Relaxed structures: In0.5Ga0.5As0.0625Sb0.9375/In0.0625Al0.9375Sb on In0.125Al0.875Sb(001)

Each layer is strained to the substrate's lattice, and an alloy is one quasirandom cell.

Bulk In0.0625Al0.9375Sb, strained in its (001) plane (In0.0625Al0.9375Sb), relaxed in r2SCAN+rVV10:
{"group": "P-4m2", "cell": {"a": 8.782, "c": 12.325}, "sites": [["Al", "1a", 0, 0, 0], ["Al", "1c", 0.5, 0.5, 0.5], ["Al", "1d", 0, 0, 0.5], ["Al", "2g", 0, 0.5, 0.5002], ["Al", "2g", 0, 0.5, 0.9999], ["Al", "8l", 0.2483, 0.2487, 0.7483], ["In", "1b", 0.5, 0.5, 0], ["Sb", "4j", 0, 0.2489, 0.3766], ["Sb", "4j", 0, 0.25, 0.875], ["Sb", "4k", 0.2406, 0.5, 0.131], ["Sb", "4k", 0.25, 0.5, 0.625]]}

A superlattice of the two layers (22 Al, 2 As, 12 Ga, 14 In and 46 Sb atoms), relaxed in r2SCAN:
96
Lattice="8.7823 0 0 0 8.7823 0 0 0 37.5811" pbc="T T T"
Ga 0.029 4.375 0.696
Ga 4.369 4.381 0.729
In 0.111 0.022 0.837
Ga 4.276 0.031 0.802
Sb 2.196 4.318 2.244
Sb 6.597 4.386 2.162
As 2.315 0.094 2.349
Sb 6.471 8.781 2.281
Ga 2.25 2.142 3.795
In 2.244 6.656 3.838
In 6.559 2.231 3.924
In 6.545 6.544 3.924
Sb 0.142 2.174 5.398
Sb 4.268 2.277 5.524
Sb 0.024 6.605 5.527
Sb 4.369 6.487 5.654
In 0.045 0.043 7.192
In 4.355 0.031 7.196
In 0.05 4.348 7.159
Ga 4.33 4.341 7.185
Sb 6.488 4.288 8.734
Sb 6.592 0.104 8.845
Sb 2.285 4.386 8.85
Sb 2.198 8.777 8.958
Ga 2.221 2.223 10.387
Ga 6.548 2.219 10.397
Ga 2.23 6.551 10.399
In 6.553 6.566 10.405
Sb 0.008 2.281 11.846
Sb 4.368 2.183 11.946
Sb 0.113 6.503 11.958
Sb 4.275 6.616 12.057
In 0.124 0.043 13.546
Ga 0.045 4.353 13.471
Ga 4.359 4.363 13.452
Ga 4.265 0.05 13.568
Sb 6.579 4.383 14.892
Sb 6.495 0.003 15.002
Sb 2.22 4.285 15.01
As 2.292 0.119 15.107
Ga 2.249 2.135 16.588
In 6.547 6.548 16.646
In 2.243 6.657 16.555
In 6.56 2.228 16.659
Sb 0.12 2.26 18.175
Sb 4.293 2.191 18.299
Sb 0.029 6.513 18.252
Sb 4.366 6.584 18.379
In 0.014 0.02 19.841
Al 0.044 4.368 19.805
Al 4.374 0.015 19.853
Al 4.354 4.368 19.855
Sb 6.601 4.366 21.333
Sb 6.506 0.016 21.442
Sb 2.186 4.384 21.413
Sb 2.275 0 21.48
Al 6.58 2.215 22.94
Al 6.58 6.561 22.905
Al 2.204 2.206 22.964
Al 2.204 6.569 22.955
Sb 4.398 2.207 24.485
Sb 8.777 2.195 24.472
Sb 4.404 6.572 24.469
Sb 8.771 6.583 24.456
Al 4.395 4.393 26.001
Al 8.779 4.392 26
Al 4.396 8.778 25.999
Al 8.777 8.777 25.999
Sb 2.205 4.392 27.519
Sb 6.577 4.391 27.523
Sb 2.195 8.78 27.535
Sb 6.587 8.781 27.539
Al 2.208 2.206 29.061
Al 6.572 2.205 29.057
Al 2.208 6.575 29.06
Al 6.572 6.577 29.056
Sb 8.777 6.503 30.549
Sb 4.395 2.192 30.616
Sb 8.776 2.28 30.553
Sb 4.394 6.592 30.611
Al 4.4 4.395 32.14
Al 8.768 4.395 32.169
Al 4.394 8.78 32.158
In 8.776 8.78 32.167
Sb 2.21 4.397 33.663
Sb 6.565 4.404 33.722
Sb 2.281 8.78 33.768
Sb 6.497 8.773 33.789
Al 2.221 2.228 35.224
Al 2.221 6.558 35.24
Al 6.551 2.206 35.266
Al 6.55 6.579 35.311
Sb 0.014 2.254 36.71
Sb 4.364 2.199 36.81
Sb 0.031 6.533 36.751
Sb 4.345 6.599 36.852
